Relaxed surfaces of Zn2InCuSe4 (I-4)

Miller indices refer to the conventional cell with roughly a = 5.7 Å, c = 11.4 Å. A slab's termination, or an adsorbate's site, needn't be the most stable one. Unless it was free, the lattice is the bulk crystal's, which may come from another functional.

A (102) slab (6 Cu, 6 In, 24 Se and 12 Zn atoms), relaxed in r2SCAN+rVV10 with the first 16 atoms held:
48
Lattice="5.7139 0 0 0 16.1511 0 0 0 24.6439" pbc="T T F"
Se 1.381 6.047 11.208
Zn 0 4.027 11.325
Zn 0 8.065 11.325
Cu 0 12.103 11.325
Se 1.476 14.004 11.326
In 0 16.141 11.325
Se 1.512 2.1 11.351
Se 1.345 10.109 11.417
Se 4.238 12.101 13.227
Cu 2.857 2.006 13.344
Se 4.333 3.907 13.345
In 2.857 6.044 13.344
Zn 2.857 10.081 13.344
Zn 2.857 14.119 13.344
Se 4.202 0.012 13.436
Se 4.369 8.154 13.369
Se 1.563 6.204 7.005
Se 1.604 1.909 7.149
Se 1.401 10.117 7.149
Se 1.523 14.138 7.127
In 0.477 4.061 7.822
Zn 0.353 8.075 7.815
Zn 0.374 12.222 7.809
Cu 0.484 16.113 7.826
Cu 2.661 5.994 9.133
Zn 2.844 1.947 9.239
Zn 2.733 14.186 9.184
Se 4.261 16.127 9.189
Se 4.253 7.894 9.345
In 2.871 10.11 9.296
Se 4.161 4.073 9.406
Se 4.304 12.247 9.39
Se 1.267 1.991 15.178
Se 1.432 9.928 15.334
Zn 0.011 4.093 15.393
Se 1.32 6.147 15.436
In 5.675 12.092 15.431
Se 1.514 14.185 15.382
Zn 5.652 16.028 15.431
Cu 5.504 8.105 15.531
In 3.242 1.965 16.768
Zn 3.248 6.193 16.868
Zn 3.267 10.013 16.896
Cu 3.339 14.057 16.872
Se 4.396 4.139 17.459
Se 4.426 16.025 17.532
Se 4.386 8.071 17.635
Se 4.305 12.053 17.598

A (110) slab (6 Cu, 6 In, 24 Se and 12 Zn atoms), relaxed in r2SCAN+rVV10:
48
Lattice="8.0807 0 0 0 11.4132 0 0 0 26.4611" pbc="T T F"
Se 7.688 1.233 7.048
Se 2.009 6.757 7.293
Cu 1.12 2.593 8.034
Zn 6.646 2.871 8.215
Se 1.8 9.944 8.847
Zn 3.569 5.981 8.924
In 0.382 5.869 9.03
Se 6.042 9.873 9.129
Se 5.965 4.813 9.206
Zn 7.989 11.403 9.208
Se 2.2 3.942 9.487
In 3.842 10.945 9.857
Cu 6.147 3.067 10.951
Se 3.988 7.284 11.026
Cu 2.101 8.865 10.967
Se 7.989 1.494 11.188
Se 0.144 7.326 11.216
Zn 6.121 8.57 11.159
Se 4.18 1.547 11.415
Zn 2.007 2.691 11.52
Se 6.148 4.17 13.143
In 4.075 5.727 13.113
Zn 8.013 5.768 13.06
Se 2.14 10.001 13.096
In 8.046 0.02 13.348
Se 5.973 9.876 13.318
Zn 4.108 0.062 13.401
Se 1.9 4.295 13.366
Zn 2.033 8.398 14.941
Se 7.941 7.254 15.047
Se 3.896 1.62 15.246
Zn 6.001 2.863 15.302
Se 4.132 7.2 15.273
Se 0.052 1.577 15.435
Cu 1.939 3.159 15.494
Cu 5.974 8.774 15.51
In 0.198 5.238 16.604
Se 1.841 9.649 16.974
Se 6.08 4.166 17.332
Zn 4.132 5.696 17.253
Se 6.156 10.52 17.255
In 3.658 0.162 17.431
Zn 0.471 0.275 17.537
Se 2.241 4.238 17.614
Zn 5.476 8.577 18.246
Cu 2.921 8.3 18.427
Se 2.031 1.05 19.168
Se 4.433 6.939 19.414

A (103) slab (8 Cu, 8 In, 32 Se and 16 Zn atoms), relaxed in r2SCAN+rVV10 with the first 22 atoms held:
64
Lattice="10.6859 0 0 3.0554 11.0119 0 0 0 27.0068" pbc="T T F"
Se 7.68 5.195 11.567
Se 9.208 10.701 11.567
Zn 8.383 0.639 11.92
Zn 9.91 6.145 11.92
Se 11.471 4.278 12.201
Se 12.999 9.784 12.201
Zn 3.04 5.086 12.712
Zn 4.567 10.592 12.712
Se 4.594 3.259 13.203
Se 6.122 8.765 13.203
Cu 6.855 4.028 13.503
Cu 8.383 9.534 13.503
Se 8.257 2.107 13.877
Se 9.784 7.613 13.877
In 10.67 2.969 14.295
In 12.198 8.475 14.295
Se 1.57 0.96 14.734
Se 3.097 6.466 14.734
Zn 3.8 1.911 15.087
Zn 5.327 7.417 15.087
Se 5.361 0.044 15.367
Se 6.888 5.55 15.367
Se 8.201 4.968 7.382
Se 9.828 10.33 7.387
Cu 5.845 1.234 8.077
Se 1.56 3.821 8.051
Se 3.189 9.324 8.081
In 10.374 5.506 8.424
In 12.018 10.964 8.531
Se 6.824 8.444 8.93
Se 5.29 3.147 9.121
Zn 3.38 4.675 9.213
Zn 5.119 10.074 9.245
Zn 7.624 3.948 9.44
Zn 9.017 9.317 9.507
Se 9.169 2.018 10.027
Se 10.705 7.516 10.013
Cu 11.444 2.955 10.163
Cu 12.972 8.467 10.156
Se 2.103 0.93 10.712
Se 3.648 6.453 10.736
In 6.153 7.226 11.11
In 4.565 1.674 11.179
Zn 7.591 0.835 15.883
Zn 9.092 6.401 15.948
Se 10.767 4.57 16.332
Se 12.289 10.072 16.345
Cu 2.335 5.448 16.841
Cu 3.862 10.968 16.841
Se 3.699 3.406 17.017
Se 5.198 8.922 17.001
In 7.666 9.659 17.508
In 6.099 4.384 17.604
Se 7.804 2.366 17.789
Zn 10.234 2.791 17.828
Zn 11.536 8.268 17.771
Se 9.226 7.668 17.993
Zn 2.985 1.674 18.542
Zn 4.482 7.172 18.582
Se 0.721 1.14 18.916
Cu 6.285 1.146 18.905
Se 2.195 6.709 18.851
Se 4.447 0.119 19.649
Se 6.111 5.844 19.614

A (101) slab (3 Cu, 3 In, 12 Se and 6 Zn atoms), relaxed in r2SCAN+rVV10 with the first 10 atoms held:
24
Lattice="5.7139 0 0 -2.857 6.3818 0 0 0 29.0671" pbc="T T F"
Se 1.476 0.518 11.678
Cu 2.857 5.096 12.279
Se 4.202 3.234 12.997
Zn 2.857 1.266 13.557
Se 1.381 5.696 14.084
Zn 0 3.817 14.834
Se 1.512 1.997 15.468
In 2.857 6.369 16.111
Se -1.381 4.342 16.788
Cu 2.857 2.538 17.389
Se -1.197 5.744 7.538
Cu 0.09 0.855 8.09
Zn 3.204 4.264 8.786
Se 4.115 2.005 9.033
Zn 2.718 0.037 9.63
Se 1.454 4.63 10.346
In 0.021 2.546 11.056
Se 4.227 0.683 18.079
Zn 0.002 5.154 18.716
Se 1.285 3.094 19.13
Zn -0.027 1.151 20.09
In 3.272 3.528 20.709
Se -1.279 5.793 20.664
Se 4.31 1.672 21.951

A (110) slab (6 Cu, 6 In, 24 Se and 12 Zn atoms), relaxed in r2SCAN+rVV10:
48
Lattice="8.0807 0 0 0 11.4132 0 0 0 26.5125" pbc="T T F"
Se 5.805 9.908 6.816
Se 2.024 9.894 7.063
Zn 3.984 11.011 7.785
In 7.879 10.634 8.05
Se 0.008 7.274 8.905
Se 4.254 7.189 9.023
Zn 2.195 8.345 9.037
Cu 6.142 8.748 9.01
Se 3.986 1.554 9.183
Se 0.008 1.518 9.306
Zn 6.042 2.59 9.833
Cu 2.003 2.607 9.858
Zn 4.068 5.974 11.019
In 8.068 5.941 11.058
Se 1.909 9.913 11.147
Se 6.146 10.031 11.149
Se 2.117 4.422 11.287
Se 5.971 4.383 11.35
In 3.963 0.021 11.398
Zn 0.047 0.068 11.394
Se 4.015 7.34 13.104
Se 0.001 1.628 13.235
Cu 2.008 8.676 13.208
Zn 6.053 8.701 13.216
Zn 2.028 2.994 13.297
Cu 6.073 2.969 13.304
Se -0.001 7.334 13.277
Se 4.066 1.633 13.409
In 4.118 5.728 15.114
Zn 8.034 5.775 15.118
Se 2.11 10.089 15.163
Se 5.964 10.129 15.225
Se 6.172 4.206 15.365
Se 1.935 4.324 15.364
In 0.012 0.234 15.454
Zn 4.013 0.268 15.494
Zn 2.039 8.297 16.68
Cu 6.078 8.313 16.654
Se 8.072 7.225 17.206
Se 4.095 7.26 17.329
Se 3.827 1.483 17.49
Zn 5.886 2.639 17.476
Cu 1.939 3.041 17.502
Se 8.072 1.567 17.608
In 0.201 4.928 18.462
Zn 4.096 5.304 18.728
Se 6.057 4.187 19.45
Se 2.276 4.202 19.696
